Relaxed surfaces of KW19N30 (P-62m)

Miller indices refer to the conventional cell with roughly a = 5.0 Å, c = 27.0 Å. A slab's termination, or an adsorbate's site, needn't be the most stable one. Unless it was free, the lattice is the bulk crystal's, which may come from another functional.

A (0001) slab (2 K, 60 N and 38 W atoms), relaxed in r2SCAN:
100
Lattice="5.0061 0 0 0 8.6708 0 0 0 42.5298" pbc="T T F"
K 0.017 0 8.046
N 3.379 0 10.061
N 0.819 1.403 10.068
N 3.307 2.91 10.083
N 0.86 4.335 10.09
N 3.307 5.761 10.083
N 0.819 7.268 10.068
W 1.731 0 11.223
W 4.143 1.493 11.21
W 1.638 2.837 11.207
W 4.222 4.335 11.181
W 1.638 5.834 11.207
W 4.143 7.178 11.21
N 3.393 0 12.524
N 0.805 1.398 12.523
N 3.307 2.945 12.523
N 0.898 4.335 12.52
N 3.307 5.726 12.523
N 0.805 7.273 12.523
W 0.001 0 13.668
W 2.503 4.335 13.665
N 1.602 0 15.004
N 4.205 1.387 15.004
N 1.703 2.948 15.004
N 4.106 4.335 15.004
N 1.703 5.723 15.004
N 4.205 7.284 15.004
W 3.283 0 16.259
W 0.862 1.492 16.258
W 3.365 2.843 16.258
W 0.78 4.335 16.258
W 3.365 5.828 16.258
W 0.862 7.178 16.258
N 1.616 0 17.529
N 4.198 1.4 17.529
N 1.696 2.935 17.529
N 4.12 4.335 17.529
N 1.696 5.735 17.529
N 4.198 7.271 17.529
W 0 0 18.742
W 2.504 4.335 18.74
N 3.396 0 19.998
N 0.806 1.394 19.998
N 3.308 2.941 19.998
N 0.894 4.335 19.998
N 3.308 5.729 19.998
N 0.806 7.276 19.998
W 1.72 0 21.265
W 4.147 1.489 21.265
W 1.644 2.847 21.265
W 4.223 4.335 21.265
W 1.644 5.824 21.265
W 4.147 7.182 21.265
N 3.397 0 22.532
N 0.805 1.394 22.531
N 3.309 2.941 22.532
N 0.893 4.335 22.532
N 3.309 5.73 22.532
N 0.805 7.277 22.531
W 0.001 0 23.79
W 2.503 4.335 23.788
N 1.617 0 25.001
N 4.199 1.4 25.001
N 1.695 2.936 25.001
N 4.12 4.335 25.001
N 1.695 5.735 25.001
N 4.199 7.271 25.001
W 3.283 0 26.272
W 0.862 1.492 26.272
W 3.365 2.843 26.272
W 0.78 4.335 26.271
W 3.365 5.828 26.272
W 0.862 7.178 26.272
N 1.603 0 27.526
N 4.206 1.388 27.526
N 1.702 2.949 27.525
N 4.105 4.335 27.526
N 1.702 5.722 27.525
N 4.206 7.283 27.526
W 0 0 28.865
W 2.504 4.335 28.862
N 3.401 0 30.01
N 0.804 1.391 30.007
N 3.308 2.938 30.006
N 0.89 4.335 30.006
N 3.308 5.733 30.006
N 0.804 7.28 30.007
W 1.718 0 31.348
W 4.141 1.499 31.322
W 1.64 2.842 31.32
W 4.234 4.335 31.306
W 1.64 5.829 31.32
W 4.141 7.172 31.322
N 3.363 0 32.44
N 0.804 1.425 32.446
N 0.804 7.246 32.446
N 3.322 2.932 32.462
N 0.876 4.335 32.469
N 3.322 5.738 32.462
K 2.52 4.335 34.484

A (0001) slab (1 K, 30 N and 19 W atoms), relaxed in r2SCAN with the first 33 atoms held:
50
Lattice="5.0061 0 0 -2.503 4.3354 0 0 0 40.2341" pbc="T T F"
N 1.602 0 12.711
N -0.801 1.387 12.711
N 1.702 2.948 12.711
W 3.283 0 13.964
W 0.862 1.492 13.964
W -1.641 2.843 13.964
N 1.617 0 15.236
N -0.809 1.401 15.236
N 1.694 2.935 15.236
W 0 0 16.444
N 3.397 0 17.704
N 0.805 1.394 17.704
N -1.698 2.942 17.704
W 1.72 0 18.969
W -0.86 1.489 18.969
W 1.643 2.846 18.969
N 3.397 0 20.235
N 0.805 1.394 20.235
N -1.698 2.942 20.235
W 0 0 21.495
N 1.617 0 22.703
N -0.809 1.401 22.703
N 1.694 2.935 22.703
W 3.283 0 23.974
W 0.862 1.492 23.974
W -1.641 2.843 23.974
N 1.602 0 25.227
N -0.801 1.387 25.227
N 1.702 2.948 25.227
W 0 0 26.568
N 3.4 0 27.711
N 0.803 1.391 27.711
N -1.7 2.945 27.711
N 3.371 0 7.803
N 0.818 1.416 7.803
N -1.686 2.919 7.803
W 1.719 0 8.9
W -0.859 1.488 8.9
W 1.644 2.847 8.9
N 3.4 0 10.231
N 0.803 1.391 10.231
N -1.7 2.945 10.231
W 0 0 11.382
W 1.728 0 29.013
W -0.864 1.497 29.013
W 1.639 2.838 29.013
N 3.367 0 30.174
N 0.82 1.42 30.174
N -1.683 2.916 30.174
K 0 0 32.12
